Relaxed structures from a DFT study of interstitial H in amorphous In-Zn oxide (In:Zn = 1:1)

They can include metastable forms and reference structures, such as a clean host or a free molecule. Learned potentials proposed many of the starting structures, and made any amorphous part.

A periodic cell (In36O90Zn36), relaxed in r2SCAN:
162
Lattice="12.7925 0 0 0 12.7925 0 0 0 12.7925" pbc="T T T"
Zn 9.051 9.726 0.098
O 3.936 9.237 0.214
O 2.922 3.993 0.338
O 8.464 5.962 0.428
In 12.571 0.942 0.606
O 11.342 6.428 0.64
O 1.838 1.431 0.712
Zn 4.798 3.349 0.657
In 6.61 6.885 0.671
O 11.912 3.108 0.837
In 0.19 8.106 0.775
O 7.284 8.998 0.849
O 8.601 2.692 0.889
In 5.72 12.57 0.915
O 3.771 11.958 1.056
O 10.578 0.688 1.208
O 1.406 6.493 1.2
O 7.694 0.019 1.336
O 1.385 10.124 1.308
Zn 12.501 4.996 1.371
O 9.535 10.177 1.905
Zn 9.717 6.186 1.951
In 3.361 9.841 2.059
Zn 7.388 1.851 2.233
In 10.332 2.705 2.206
Zn 2.304 3.39 2.165
In 2.51 0.183 2.342
O 5.816 3.003 2.424
O 0.458 12.619 2.412
In 9.531 12.188 2.487
O 6.028 6.626 2.645
O 12.256 8.647 2.602
O 0.791 4.432 2.858
In 7.636 9.519 2.893
O 10.191 4.657 3.001
Zn 2.079 6.191 3.02
O 8.925 7.639 2.964
Zn 10.466 8.828 3.015
O 5.412 9.841 3.045
In 0.214 10.542 3.018
O 5.717 0.073 3.329
O 8.903 1.348 3.371
O 2.89 1.914 3.405
O 3.478 4.747 3.354
O 3.124 8.02 3.421
In 5.565 4.832 3.514
O 2.871 11.332 3.688
O 11.275 11.68 3.789
O 11.571 2.186 3.96
Zn 12.429 0.498 4.061
In 4.842 1.773 4.114
In 5.185 7.988 4.091
O 8.386 11.246 4.052
Zn 0.054 3.636 4.436
Zn 4.795 11.195 4.442
Zn 7.15 12.533 4.678
Zn 10.075 4.913 4.886
Zn 8.869 7.649 4.944
O 7.142 8.62 4.889
Zn 9.846 1.757 4.964
O 10.324 9.093 4.985
O 0.839 9.665 4.952
O 1.62 6.217 5.114
O 5.536 3.46 5.158
O 4.948 6.257 5.279
In 10.1 11.146 5.437
In 3.15 4.75 5.453
In 2.309 8.132 5.473
O 0.837 0.156 5.611
O 4.01 0.484 5.722
O 1.618 3.295 5.699
In 2.102 11.227 5.71
Zn 2.328 1.49 5.774
O 9.112 3.344 5.788
O 3.739 9.695 5.78
O 11.797 4.434 5.914
O 9.475 6.298 6.025
Zn 12.03 9.04 5.953
O 6.058 11.284 5.968
O 7.282 1.004 6.146
O 10.371 0.455 6.303
Zn 0.247 5.847 6.513
In 7.106 3.095 6.598
In 7.223 9.662 6.749
O 11.659 10.81 6.931
O 8.702 11.074 7.034
Zn 12.216 0.23 7.074
O 12.31 7.531 7.064
In 5.472 0.087 7.28
In 10.581 3.318 7.346
In 5.504 6.181 7.299
O 3.802 4.713 7.428
O 2.966 7.566 7.502
Zn 0.948 3.175 7.593
O 7.14 4.922 7.582
In 8.678 0.331 7.665
O 5.925 8.339 7.682
O 1.952 10.615 7.737
O 2.374 1.724 7.831
In 10.437 6.941 7.77
In 3.836 9.479 7.934
O 5.689 2.208 8
O 12.146 2.152 8.092
O 9.323 8.663 8.053
O 0.963 5.051 8.272
Zn 10.17 10.464 8.309
O 8.89 2.431 8.458
Zn 0.194 10.575 8.456
O 4.299 11.611 8.528
O 10.366 4.968 8.553
In 3.846 2.921 8.658
O 0.413 12.533 8.741
O 6.936 12.741 8.899
In 2.818 6.027 8.998
In 2.521 12.698 9.017
In 8.36 4.752 9.3
O 5.05 6.27 9.37
O 9.752 12.357 9.391
Zn 12.408 5.37 9.663
O 11.569 10.209 9.691
In 6.212 7.989 9.844
O 11.31 6.907 9.99
Zn 8.985 8.56 9.954
O 4.319 9.203 9.968
O 7.433 9.708 10.005
O 4.235 1.232 10.074
In 12.6 1.154 10.079
Zn 9.486 1.548 10.087
In 6.274 1.679 10.089
O 8.133 6.711 10.132
O 3.438 4.215 10.235
O 6.831 3.727 10.48
Zn 4.489 11.071 10.53
In 7.781 11.677 10.566
O 1.679 1.729 10.656
Zn 11.868 8.592 10.666
Zn 5.222 4.983 10.842
O 2.446 6.76 10.951
Zn 10.97 11.553 11.019
O 2.667 11.759 11.012
O 7.933 1.064 11.193
O 11.007 1.753 11.182
O 0.171 4.385 11.202
O 9.599 4.394 11.223
Zn 1.901 3.52 11.34
Zn 3.56 8.173 11.501
In 9.956 6.46 11.693
O 9.963 8.572 11.651
Zn 11.305 3.579 11.814
O 5.643 7.639 11.82
O 0.491 9.062 11.797
O 5.949 11.427 11.814
O 12.616 12.297 11.819
In 3.179 0.826 11.97
O 9.314 11.482 12.017
Zn 1.242 10.837 12.145
In 7.827 4.054 12.396
Zn 2.377 5.753 12.535
Zn 5.779 9.584 12.567
O 5.852 4.87 12.741
Zn 9.004 0.716 12.774
O 5.027 1.555 12.752

A periodic cell (HIn36O90Zn36, charge +1), relaxed in r2SCAN:
163
Lattice="12.7925 0 0 0 12.7925 0 0 0 12.7925" pbc="T T T"
Zn 9.12 9.716 0.106
O 2.924 3.992 0.283
O 8.508 5.893 0.444
In 12.576 0.957 0.638
Zn 4.805 3.377 0.621
In 6.659 6.826 0.632
O 1.825 1.462 0.702
O 11.366 6.43 0.676
O 11.895 3.102 0.814
In 0.171 8.105 0.82
O 7.393 8.894 0.839
O 8.622 2.661 0.865
In 5.77 12.635 0.866
O 3.788 12.064 0.976
O 10.586 0.694 1.219
O 1.445 6.523 1.16
O 7.736 0.02 1.342
O 1.443 10.168 1.315
Zn 12.489 4.978 1.353
In 3.443 9.875 1.911
O 9.617 10.159 1.914
Zn 9.73 6.171 1.981
Zn 2.294 3.422 2.112
Zn 7.403 1.863 2.22
In 10.33 2.699 2.209
In 2.528 0.211 2.332
O 5.832 3.043 2.37
O 0.49 12.627 2.437
In 9.579 12.17 2.489
O 6.058 6.639 2.599
O 12.374 8.659 2.699
O 0.786 4.451 2.828
In 7.714 9.481 2.85
O 5.47 9.843 2.903
O 10.189 4.634 3.032
Zn 2.083 6.213 2.97
O 9.025 7.648 3.008
Zn 10.565 8.845 3.071
In 0.332 10.564 3.099
O 5.764 0.175 3.234
O 2.886 1.972 3.336
O 3.485 4.783 3.317
O 3.149 8.088 3.318
O 8.868 1.307 3.418
In 5.581 4.868 3.493
O 3.01 11.356 3.63
O 11.309 11.675 3.821
In 4.837 1.864 4.032
O 11.583 2.164 3.955
In 5.188 8.009 4.001
O 8.386 11.235 4.038
Zn 12.466 0.484 4.102
Zn 4.957 11.303 4.159
Zn 0.027 3.662 4.403
Zn 7.266 12.69 4.551
O 7.144 8.607 4.818
Zn 10.072 4.934 4.918
Zn 9.872 1.765 4.974
Zn 8.922 7.686 4.982
O 10.399 9.106 5.042
O 5.585 3.495 5.112
O 1.604 6.294 5.053
O 0.963 9.849 5.068
O 4.953 6.291 5.209
In 3.128 4.818 5.409
In 2.327 8.192 5.379
In 10.094 11.149 5.453
O 0.925 0.126 5.629
O 3.983 0.625 5.592
O 1.591 3.372 5.659
In 2.466 11.391 5.74
Zn 2.293 1.586 5.752
O 9.126 3.354 5.788
O 3.764 9.636 5.825
O 5.99 11.372 5.812
O 11.803 4.437 5.924
Zn 12.123 9.148 6.017
O 7.239 1.027 6.114
O 9.522 6.337 6.068
O 10.333 0.434 6.309
Zn 0.237 5.878 6.469
In 7.113 3.127 6.579
In 7.083 9.752 6.572
Zn 12.23 0.154 7.033
O 11.63 10.859 7.016
O 8.634 11.03 7.004
O 12.382 7.582 7.093
In 5.359 0.114 7.154
In 5.442 6.241 7.249
In 10.579 3.296 7.359
O 3.819 4.704 7.364
O 3.168 7.399 7.407
In 8.571 0.296 7.627
Zn 0.911 3.21 7.567
O 7.092 4.957 7.562
O 5.969 8.407 7.692
O 3.552 11.649 7.722
O 2.354 1.829 7.805
In 10.489 6.974 7.811
O 5.691 2.182 7.971
H 1.252 8.63 8.014
In 3.815 9.374 7.965
O 12.147 2.09 8.067
O 1.596 9.535 8.105
O 0.958 5.076 8.247
O 9.366 8.664 8.199
O 8.845 2.403 8.414
Zn 10.099 10.487 8.35
O 10.367 4.963 8.547
In 3.881 2.967 8.576
Zn 0.102 10.579 8.614
O 0.515 12.462 8.701
O 6.743 12.611 8.827
In 2.833 5.983 8.975
In 2.547 0.1 9.113
In 8.343 4.766 9.26
O 5.061 6.27 9.351
O 9.584 12.315 9.362
Zn 12.424 5.364 9.661
In 6.263 7.947 9.815
O 11.447 10.252 9.811
In 12.575 1.085 10.04
O 4.201 1.175 10.014
Zn 9.436 1.534 10.041
O 11.339 6.899 10.002
O 4.389 9.291 9.95
In 6.233 1.64 10.06
Zn 9.007 8.536 10.06
O 3.459 4.192 10.2
O 8.124 6.682 10.167
O 6.835 3.69 10.437
O 7.419 9.591 10.488
In 7.713 11.667 10.546
O 1.657 1.689 10.628
Zn 11.846 8.598 10.704
Zn 5.258 4.967 10.803
O 2.456 6.766 10.908
O 2.567 11.798 11.042
O 7.89 1.032 11.149
O 10.972 1.713 11.112
Zn 10.91 11.566 11.127
O 0.182 4.363 11.191
O 9.614 4.363 11.195
Zn 4.176 10.797 11.216
Zn 1.91 3.495 11.289
Zn 3.674 8.075 11.466
In 9.996 6.405 11.718
O 10.025 8.507 11.729
Zn 11.312 3.525 11.771
O 5.634 7.577 11.808
O 12.576 12.329 11.832
O 0.449 9.078 11.853
O 5.944 11.478 11.854
In 3.187 0.851 12.003
O 9.252 11.497 12.045
Zn 1.135 10.863 12.184
In 7.846 4.011 12.355
Zn 6.107 9.539 12.365
Zn 2.34 5.741 12.482
O 5.07 1.607 12.646
O 5.889 4.856 12.695
Zn 8.997 0.706 12.756
O 4.049 9.452 12.764

A periodic cell (HIn36O90Zn36, charge +1), relaxed in HSE06:
163
Lattice="12.7925 0 0 0 12.7925 0 0 0 12.7925" pbc="T T T"
Zn 9.078 9.699 0.087
O 2.919 3.983 0.29
O 8.508 5.898 0.448
In 12.551 0.923 0.635
O 1.797 1.358 0.634
Zn 4.801 3.377 0.609
In 6.646 6.792 0.598
O 11.383 6.437 0.724
O 11.875 3.05 0.846
O 7.362 8.864 0.836
O 8.6 2.653 0.868
In 0.169 8.099 0.855
In 5.756 12.611 0.858
O 3.801 12.013 1.016
O 10.561 0.652 1.193
O 1.613 6.708 1.161
O 1.442 10.222 1.339
O 7.706 0.007 1.356
Zn 12.233 4.912 1.6
In 3.427 9.876 1.905
O 9.571 10.169 1.899
Zn 9.679 6.194 1.997
Zn 2.301 3.478 2.119
Zn 7.374 1.855 2.217
In 10.298 2.639 2.205
In 2.509 0.204 2.303
O 5.816 3.052 2.365
O 0.475 12.641 2.449
In 9.564 12.164 2.494
O 6.066 6.596 2.568
O 12.351 8.705 2.693
In 7.704 9.487 2.835
O 0.791 4.503 2.856
Zn 2.107 6.239 2.949
O 5.476 9.839 2.89
O 10.346 4.646 2.968
O 9.014 7.673 3.01
Zn 10.545 8.889 3.069
In 0.328 10.583 3.107
O 5.766 0.202 3.242
O 2.89 1.973 3.264
O 3.487 4.796 3.344
O 3.189 8.13 3.342
O 8.889 1.331 3.394
In 5.577 4.852 3.494
O 2.999 11.383 3.643
O 11.291 11.675 3.814
In 5.223 7.979 3.939
In 4.809 1.876 4.011
O 11.583 2.176 3.958
O 8.384 11.239 4.037
Zn 12.452 0.486 4.108
Zn 4.941 11.317 4.121
Zn 0.051 3.649 4.434
Zn 7.243 12.676 4.561
O 7.136 8.617 4.807
Zn 10.148 4.912 4.903
Zn 9.872 1.753 4.985
Zn 8.925 7.712 4.985
O 10.403 9.126 5.038
O 5.635 3.47 5.077
O 1.622 6.335 5.069
O 0.964 9.854 5.059
O 4.976 6.301 5.183
In 3.12 4.86 5.412
In 2.356 8.225 5.362
In 10.087 11.147 5.455
O 0.924 0.134 5.636
O 3.989 0.672 5.595
O 1.618 3.389 5.67
In 2.453 11.408 5.736
Zn 2.289 1.591 5.802
O 9.157 3.361 5.779
O 5.97 11.39 5.789
O 3.726 9.685 5.868
O 11.841 4.432 5.981
O 9.602 6.353 6.001
Zn 12.124 9.143 6.014
O 7.268 1.018 6.117
O 10.328 0.4 6.294
In 7.138 3.118 6.546
Zn 0.272 5.895 6.499
In 7.034 9.773 6.542
Zn 12.223 0.159 7.036
O 11.627 10.854 7.013
O 8.62 10.99 7
In 5.36 0.123 7.134
O 12.389 7.585 7.113
In 5.447 6.278 7.215
O 3.847 4.712 7.335
In 10.555 3.317 7.405
O 3.214 7.4 7.39
O 7.058 4.956 7.501
In 8.581 0.264 7.627
Zn 0.893 3.236 7.576
O 5.972 8.426 7.688
O 3.552 11.685 7.722
O 2.358 1.863 7.827
In 10.515 6.93 7.798
O 5.707 2.183 7.941
H 1.221 8.626 8.004
In 3.781 9.382 7.974
O 12.137 2.103 8.058
O 1.583 9.516 8.12
O 9.424 8.605 8.234
O 1.012 5.096 8.295
Zn 10.103 10.441 8.337
O 8.857 2.324 8.382
In 3.913 2.979 8.538
O 10.177 4.989 8.504
Zn 0.103 10.594 8.607
O 0.54 12.471 8.688
O 6.738 12.597 8.806
In 2.913 5.985 8.956
In 2.57 0.128 9.11
In 8.245 4.847 9.227
O 5.094 6.258 9.325
O 9.572 12.288 9.369
In 6.203 7.971 9.824
O 11.453 10.247 9.803
Zn 12.779 5.576 9.871
O 4.342 9.252 9.947
In 12.598 1.062 10.03
O 4.238 1.187 10.01
Zn 9.459 1.523 10.046
In 6.272 1.641 9.99
O 11.408 6.853 10.053
Zn 8.958 8.48 10.064
O 3.527 4.173 10.173
O 8.037 6.683 10.206
O 6.89 3.678 10.414
O 7.395 9.581 10.467
In 7.679 11.648 10.537
O 1.676 1.67 10.599
Zn 11.814 8.61 10.718
Zn 5.289 4.959 10.8
O 2.375 6.722 10.85
O 11.036 1.812 11.042
O 2.564 11.794 11.031
O 7.885 1.016 11.124
Zn 10.864 11.559 11.091
Zn 4.142 10.747 11.22
Zn 2.05 3.414 11.309
O 9.701 4.391 11.255
O 0.388 4.49 11.398
Zn 3.601 8.002 11.499
O 9.999 8.476 11.726
Zn 11.431 3.577 11.789
In 10.043 6.395 11.752
O 5.579 7.544 11.812
O 12.531 12.334 11.804
O 0.397 9.086 11.901
O 5.92 11.442 11.859
In 3.205 0.804 11.99
O 9.211 11.476 12.026
Zn 1.098 10.87 12.193
In 7.908 4.014 12.332
Zn 1.991 5.662 12.435
Zn 6.049 9.505 12.393
O 5.027 1.571 12.695
O 5.944 4.814 12.669
Zn 8.943 0.671 12.759
O 4.001 9.415 12.762

A periodic cell (HIn36O90Zn36, charge +1), relaxed in r2SCAN:
163
Lattice="12.7925 0 0 0 12.7925 0 0 0 12.7925" pbc="T T T"
O 4.141 9.348 0.037
Zn 9.134 9.687 0.135
O 2.909 3.943 0.306
O 8.483 5.947 0.408
In 12.543 0.933 0.607
O 1.794 1.352 0.635
Zn 4.807 3.396 0.659
O 11.336 6.401 0.657
In 6.614 6.858 0.691
In 0.153 8.074 0.74
O 11.919 3.096 0.838
O 7.382 8.883 0.836
O 8.633 2.683 0.857
In 5.766 12.634 0.916
O 3.816 11.945 0.981
O 10.562 0.678 1.206
O 1.351 6.465 1.198
O 7.74 0.047 1.324
O 1.445 10.166 1.271
Zn 12.502 4.991 1.405
In 3.432 9.805 1.95
O 9.494 10.154 1.947
Zn 9.701 6.161 1.966
Zn 7.404 1.907 2.207
In 10.338 2.69 2.205
Zn 2.311 3.492 2.175
In 2.514 0.167 2.286
O 5.868 3.138 2.37
O 0.465 12.602 2.407
O 12.212 8.706 2.519
In 9.52 12.165 2.488
O 5.998 6.778 2.655
O 0.788 4.47 2.893
In 7.59 9.434 2.893
O 10.172 4.628 3.022
Zn 2.126 6.347 3.029
O 8.933 7.593 3.022
Zn 10.447 8.815 3.049
O 5.44 9.893 2.987
In 0.259 10.533 3.005
O 3.141 8.049 3.106
O 5.762 0.241 3.202
O 2.909 1.953 3.237
O 3.495 4.804 3.342
O 8.852 1.324 3.411
In 5.595 4.991 3.522
O 2.97 11.381 3.693
O 11.258 11.677 3.788
O 11.582 2.123 3.943
In 4.846 1.972 3.976
Zn 12.469 0.439 4.089
O 8.329 11.248 4.058
In 4.937 8.134 4.202
Zn 4.896 11.412 4.174
Zn 0.069 3.567 4.404
Zn 7.235 12.728 4.543
Zn 10.093 4.91 4.91
O 7.077 8.571 4.893
O 0.821 9.721 4.898
Zn 9.867 1.757 4.961
Zn 8.827 7.63 5.002
O 10.262 9.108 5.008
O 5.646 3.574 5.095
O 1.639 6.299 5.149
O 4.92 6.3 5.281
In 3.125 4.802 5.424
In 10.046 11.174 5.42
O 0.935 0.07 5.611
O 4.136 0.804 5.576
O 1.634 3.292 5.662
O 3.739 9.361 5.702
In 2.266 11.135 5.737
Zn 2.347 1.476 5.752
O 9.146 3.348 5.811
O 5.973 11.38 5.803
O 11.806 4.343 5.896
Zn 11.988 9.113 5.875
In 1.928 8.143 6.047
O 7.296 1.044 6.129
O 9.601 6.338 6.062
O 10.35 0.454 6.32
Zn 0.212 5.739 6.455
In 7.128 3.158 6.556
In 7.094 9.793 6.568
O 12.46 7.556 6.941
O 11.627 10.845 6.926
Zn 12.266 0.119 7.027
O 8.65 11.046 7.032
In 5.419 0.165 7.127
In 10.634 3.221 7.347
In 5.409 6.178 7.289
O 3.799 4.676 7.4
O 1.757 9.845 7.48
In 8.62 0.314 7.648
Zn 0.97 3.121 7.571
O 7.142 4.975 7.594
O 3.208 7.403 7.642
O 3.766 11.66 7.704
O 2.404 1.739 7.797
In 10.554 6.964 7.807
O 5.955 8.526 7.824
In 3.937 9.445 7.868
O 5.751 2.227 7.992
O 12.195 2.015 8.056
O 9.428 8.661 8.187
O 0.963 5.003 8.252
Zn 10.172 10.492 8.294
Zn 0.217 10.447 8.404
O 8.909 2.423 8.479
O 10.489 4.916 8.531
In 3.89 2.918 8.579
O 0.585 12.373 8.681
O 6.814 12.636 8.832
In 2.81 5.923 9.06
In 2.629 12.79 9.073
In 8.447 4.662 9.256
O 5.129 6.244 9.384
O 9.677 12.306 9.367
Zn 12.359 5.263 9.62
O 11.593 10.208 9.692
In 6.534 7.747 9.775
O 11.38 6.903 9.945
In 12.632 0.98 10.025
O 4.251 1.166 10.006
In 6.291 1.649 10.044
O 3.749 9.433 10.022
Zn 9.523 1.509 10.085
O 8.32 6.645 10.098
Zn 9.14 8.634 10.056
H 2.783 9.518 10.065
O 3.484 4.149 10.215
O 7.428 9.565 10.424
O 6.877 3.691 10.467
In 7.724 11.662 10.539
O 1.672 1.738 10.562
Zn 11.956 8.573 10.63
Zn 5.264 4.909 10.817
O 2.531 6.708 10.995
Zn 10.91 11.489 11.018
O 7.939 1.015 11.14
O 11.082 1.741 11.105
O 2.537 11.851 11.072
O 9.653 4.362 11.204
O 0.203 4.453 11.236
Zn 1.879 3.514 11.284
Zn 3.792 7.952 11.571
In 10.026 6.419 11.697
O 5.745 7.604 11.714
O 10.104 8.539 11.723
Zn 4.073 10.91 11.657
Zn 11.362 3.54 11.8
O 0.562 9.042 11.777
O 12.53 12.284 11.8
In 3.18 0.96 11.936
O 5.964 11.469 11.871
O 9.271 11.438 12.002
Zn 1.084 10.878 12.199
Zn 6.204 9.537 12.275
In 7.86 4.056 12.376
Zn 2.288 5.692 12.554
Zn 9.005 0.695 12.749
O 5.045 1.603 12.706
O 5.874 4.891 12.706

A periodic cell (HIn36O90Zn36, charge +1), relaxed in HSE06:
163
Lattice="12.7925 0 0 0 12.7925 0 0 0 12.7925" pbc="T T T"
O 4.145 9.345 0.024
Zn 9.109 9.69 0.131
O 2.9 3.945 0.305
O 8.466 5.94 0.403
In 12.535 0.911 0.632
O 1.784 1.291 0.613
Zn 4.804 3.399 0.655
O 11.313 6.357 0.658
In 6.601 6.845 0.68
In 0.038 7.977 0.72
O 11.9 3.063 0.84
O 7.364 8.862 0.841
O 8.626 2.687 0.853
In 5.772 12.649 0.904
O 3.862 11.919 1.024
O 10.552 0.663 1.209
O 1.32 6.459 1.21
O 7.729 0.055 1.331
O 1.511 10.291 1.307
Zn 12.481 4.94 1.429
In 3.456 9.802 1.936
O 9.446 10.172 1.945
Zn 9.66 6.138 1.98
Zn 7.4 1.918 2.211
In 10.325 2.672 2.209
Zn 2.317 3.493 2.19
In 2.512 0.139 2.267
O 5.859 3.154 2.367
O 12.184 8.768 2.447
O 0.463 12.623 2.434
In 9.507 12.17 2.498
O 5.999 6.753 2.644
O 0.787 4.453 2.906
In 7.585 9.424 2.89
O 10.166 4.608 3.024
Zn 2.134 6.363 3.023
O 8.946 7.606 3.02
Zn 10.437 8.863 3.047
O 5.447 9.879 2.996
In 0.268 10.543 2.983
O 3.175 8.05 3.076
O 5.779 0.27 3.214
O 2.942 1.931 3.184
O 8.859 1.334 3.406
O 3.496 4.81 3.37
In 5.591 4.989 3.529
O 2.984 11.412 3.728
O 11.249 11.664 3.781
O 11.575 2.117 3.946
In 4.845 1.987 3.971
Zn 12.456 0.429 4.107
O 8.334 11.254 4.066
Zn 4.907 11.427 4.145
In 4.938 8.13 4.202
Zn 0.065 3.552 4.42
Zn 7.236 12.732 4.549
Zn 10.099 4.896 4.924
O 7.079 8.579 4.891
O 0.82 9.704 4.868
Zn 9.868 1.75 4.968
Zn 8.843 7.645 4.996
O 10.273 9.12 5.004
O 5.71 3.571 5.069
O 1.641 6.32 5.158
O 4.93 6.309 5.29
In 3.101 4.819 5.43
In 10.046 11.172 5.419
O 0.938 0.062 5.627
O 4.162 0.883 5.605
O 1.645 3.29 5.667
O 3.728 9.342 5.703
In 2.241 11.113 5.713
Zn 2.35 1.465 5.787
O 9.165 3.336 5.832
O 5.96 11.397 5.794
O 11.813 4.339 5.918
Zn 11.994 9.117 5.873
O 7.314 1.038 6.143
O 9.612 6.347 6.055
In 1.927 8.146 6.071
O 10.347 0.432 6.317
In 7.147 3.143 6.548
Zn 0.212 5.747 6.464
In 7.067 9.815 6.544
O 12.45 7.557 6.947
O 11.629 10.845 6.925
Zn 12.266 0.129 7.041
O 8.644 11.025 7.019
In 5.423 0.171 7.121
In 5.435 6.134 7.276
In 10.633 3.228 7.37
O 3.807 4.678 7.382
O 1.755 9.866 7.457
In 8.624 0.291 7.641
Zn 0.965 3.128 7.573
O 7.156 4.951 7.589
O 3.176 7.423 7.666
O 3.783 11.669 7.717
O 2.406 1.752 7.821
In 10.552 6.958 7.804
O 5.954 8.568 7.826
In 3.936 9.454 7.858
O 5.758 2.234 7.983
O 12.191 2.019 8.059
O 9.463 8.649 8.216
O 0.973 5.013 8.262
Zn 10.179 10.48 8.29
Zn 0.218 10.477 8.399
O 8.918 2.405 8.474
O 10.468 4.926 8.532
In 3.903 2.921 8.563
O 0.606 12.392 8.698
O 6.816 12.634 8.821
In 2.652 0.006 9.073
In 2.824 5.927 9.054
In 8.445 4.665 9.258
O 5.15 6.251 9.349
O 9.656 12.28 9.357
Zn 12.381 5.289 9.638
O 11.606 10.214 9.699
In 6.529 7.761 9.76
In 12.66 0.984 10.041
O 4.271 1.185 10
In 6.312 1.651 10.004
O 11.374 6.9 9.967
O 3.746 9.451 10.005
Zn 9.52 1.476 10.073
O 8.297 6.641 10.093
Zn 9.133 8.611 10.073
H 2.788 9.562 10.053
O 3.498 4.157 10.184
O 7.43 9.561 10.428
O 6.894 3.683 10.459
In 7.712 11.655 10.532
O 1.689 1.747 10.56
Zn 11.942 8.584 10.64
Zn 5.281 4.913 10.793
O 2.551 6.69 10.993
Zn 10.907 11.492 11.019
O 7.928 1.002 11.126
O 11.089 1.735 11.067
O 2.553 11.865 11.073
O 0.203 4.446 11.243
O 9.648 4.368 11.21
Zn 1.891 3.526 11.266
Zn 3.796 7.967 11.537
In 10.005 6.409 11.696
O 5.744 7.59 11.697
O 10.096 8.517 11.747
Zn 4.079 10.925 11.676
Zn 11.361 3.52 11.795
O 12.524 12.291 11.809
In 3.179 0.972 11.922
O 0.51 9.037 11.852
O 5.975 11.464 11.878
O 9.258 11.432 11.986
Zn 1.076 10.881 12.236
Zn 6.198 9.524 12.276
In 7.861 4.052 12.37
Zn 2.27 5.702 12.568
O 5.013 1.592 12.725
O 5.882 4.882 12.685
Zn 8.985 0.683 12.752

A periodic cell (HIn36O90Zn36, charge +1), relaxed in r2SCAN:
163
Lattice="12.7925 0 0 0 12.7925 0 0 0 12.7925" pbc="T T T"
Zn 9.108 9.711 0.101
O 2.922 3.983 0.286
O 8.474 5.941 0.428
In 12.564 0.915 0.619
O 1.801 1.412 0.66
Zn 4.8 3.366 0.694
O 11.339 6.404 0.662
In 6.608 6.857 0.685
O 11.928 3.106 0.831
In 0.152 8.087 0.76
O 8.642 2.678 0.855
O 7.383 8.907 0.852
In 5.756 12.649 0.904
O 3.778 12.072 1.022
O 1.386 6.467 1.134
O 10.582 0.688 1.227
O 7.734 0.052 1.315
O 1.399 10.176 1.27
Zn 12.525 4.999 1.367
In 3.397 9.889 1.927
O 9.509 10.153 1.931
Zn 9.709 6.16 1.974
Zn 7.406 1.902 2.205
In 10.348 2.687 2.2
Zn 2.31 3.53 2.163
In 2.502 0.234 2.357
O 5.871 3.137 2.396
O 0.468 12.617 2.436
In 9.522 12.159 2.478
O 12.239 8.678 2.566
O 5.998 6.792 2.655
O 0.78 4.503 2.884
In 7.601 9.443 2.896
O 5.425 9.918 2.947
O 10.14 4.612 3.019
Zn 2.146 6.384 2.992
O 8.945 7.596 3.018
Zn 10.457 8.821 3.04
In 0.259 10.536 3.029
O 3.134 8.099 3.057
O 5.767 0.258 3.214
O 2.908 2.02 3.282
O 3.49 4.843 3.312
O 8.84 1.308 3.416
In 5.589 5.01 3.524
O 2.974 11.402 3.721
O 11.252 11.666 3.797
O 11.567 2.121 3.948
In 4.858 1.98 4.004
Zn 12.445 0.433 4.117
O 8.321 11.25 4.05
In 4.913 8.158 4.177
Zn 4.91 11.426 4.161
Zn 0.049 3.568 4.372
Zn 7.251 12.749 4.54
Zn 10.043 4.902 4.896
O 7.064 8.579 4.859
O 0.838 9.745 4.926
Zn 9.84 1.772 4.963
Zn 8.822 7.64 4.992
O 10.263 9.11 5.006
O 5.59 3.612 5.123
O 1.654 6.315 5.149
O 4.872 6.324 5.269
In 3.135 4.803 5.405
In 10.025 11.169 5.428
O 0.927 0.077 5.63
O 4.12 0.828 5.597
O 1.613 3.317 5.644
Zn 2.327 1.493 5.741
O 9.083 3.359 5.806
O 3.734 9.33 5.767
In 2.29 11.142 5.779
O 5.95 11.367 5.812
O 11.756 4.317 5.874
Zn 11.991 9.145 5.876
O 9.58 6.333 6.049
O 7.255 1.057 6.13
In 1.924 8.14 6.09
O 10.316 0.452 6.308
Zn 0.155 5.738 6.337
In 7.081 3.182 6.591
In 7.072 9.77 6.56
O 12.481 7.553 6.897
O 11.616 10.855 6.941
Zn 12.229 0.113 7.032
O 8.62 11.039 7.032
In 5.401 0.153 7.135
In 5.346 6.29 7.298
In 10.561 3.229 7.351
O 3.757 4.711 7.425
Zn 0.885 3.091 7.513
O 1.746 9.814 7.524
In 8.585 0.311 7.644
O 7.02 5.011 7.634
O 3.219 7.36 7.734
O 3.699 11.682 7.688
O 2.356 1.777 7.796
In 10.575 6.976 7.764
O 5.999 8.399 7.756
O 5.728 2.227 8.005
In 3.893 9.448 7.962
O 12.125 2.019 8.068
O 9.485 8.669 8.148
O 0.785 4.972 8.189
Zn 10.161 10.514 8.318
Zn 0.216 10.453 8.436
O 8.853 2.423 8.459
O 10.4 4.938 8.519
In 3.873 2.915 8.568
O 0.545 12.389 8.683
O 6.788 12.636 8.844
In 2.54 5.803 8.967
In 2.579 0.043 9.071
In 8.357 4.785 9.274
O 9.673 12.322 9.355
O 5.206 6.247 9.533
Zn 12.198 5.19 9.618
O 11.597 10.207 9.72
H 4.434 6.683 9.946
O 11.351 6.906 9.933
In 6.423 8.049 9.878
O 4.455 9.323 9.95
In 12.601 0.988 10.041
O 4.227 1.161 10.01
Zn 9.191 8.575 10.018
Zn 9.504 1.539 10.059
In 6.267 1.635 10.062
O 3.425 4.153 10.19
O 8.211 6.73 10.156
O 7.614 9.646 10.411
O 6.851 3.692 10.476
O 1.666 1.676 10.605
Zn 11.971 8.561 10.645
In 7.771 11.695 10.562
Zn 5.195 4.759 10.906
O 2.735 6.692 10.887
O 2.598 11.784 11.007
O 7.939 1.041 11.143
O 11.043 1.726 11.125
Zn 10.95 11.474 11.059
O 0.189 4.395 11.168
O 9.639 4.394 11.195
Zn 4.252 10.865 11.166
Zn 1.866 3.444 11.364
Zn 3.651 8.2 11.496
In 9.992 6.447 11.721
O 10.137 8.552 11.737
Zn 11.335 3.533 11.808
O 5.662 7.68 11.823
O 0.624 8.973 11.767
O 12.587 12.268 11.812
O 5.992 11.481 11.873
In 3.186 0.84 11.991
O 9.323 11.496 12.04
Zn 1.171 10.825 12.149
In 7.861 4.051 12.38
Zn 2.391 5.76 12.502
Zn 6.03 9.59 12.514
O 5.058 1.615 12.667
O 5.872 4.863 12.744
Zn 9.026 0.708 12.75
O 4.01 9.556 12.752
